Crystal record: HfZrTi2Ge8 (Pmm2)

HfZrTi2Ge8 was modelled from HfTiGe4 (Amm2; itself a constructed crystal) by making a 1 + 1 superlattice of Hf and Zr (001) planes (on the ordered crystal's own axes).

VASP relaxed the cell in r2SCAN, with PBE PAW potentials (Ti_sv, Ge_d, Zr_sv, Hf_pv), a 500 eV cutoff, Gaussian smearing of 0.1 eV. A copy was also relaxed with PBEsol (Quantum ESPRESSO) and the machine-learned potential PET-MAD-S 1.6.

Computing times, on virtual CPUs of a shared Intel Xeon server
Method | k-points | One run
r2SCAN (VASP) | 9×9×2 | not given
r2SCAN (GPAW) | 9×9×2 | 4.2 min on 8 CPUs
PBEsol (Quantum ESPRESSO) | 9×9×2 | not given
rMS-RPBEl (VASP) | 9×9×2 | not given
MS2 (GPAW) | 9×9×2 | 3.7 min on 8 CPUs
PET-MAD-S 1.6 | n/a | under 1 s on 1 CPU
One run is the wall time to compute the 12-atom cell from scratch, at fixed geometry with those k-points, plus any analysis of its bands, orbitals and charges, which differs between methods.

The density of states is a broadened average over interpolated bands, and can be 20% or more from the value at the Fermi level itself. The k-mesh alone can make changes of about 3% in the density of states, so its trend here is hardly resolved.

The crystal is orthorhombic (Pmm2). Its primitive cell in extended XYZ format, in Å:
12
Lattice="3.7183 0 0 0 3.7279 0 0 0 14.7568" pbc="T T T"
Ti 1.859 0 3.152
Ti 1.859 1.864 10.488
Ge 0 0 5.214
Ge 0 1.864 12.555
Ge 0 1.864 2.547
Ge 0 0 9.9
Ge 1.859 1.864 0.799
Ge 1.859 0 8.132
Ge 1.859 1.864 5.203
Ge 1.859 0 12.548
Zr 0 0 14.743
Hf 0 1.864 7.368

Formation energy (eV/atom): r2SCAN gives −0.478, PBEsol gives −0.566, PET-MAD-S 1.6 gives −0.473
Volume per atom (Å³): r2SCAN gives 17.05, PBEsol gives 16.64, PET-MAD-S 1.6 gives 16.99
Bulk modulus (GPa): PET-MAD-S 1.6 gives 105
Density of states within 0.4 eV of E_F (states/eV per atom): r2SCAN gives 0.33, PBEsol gives 0.35

It has no band gap in r2SCAN.

At 0 K, PET-MAD-S 1.6 finds no imaginary vibration in a supercell of 48 atoms.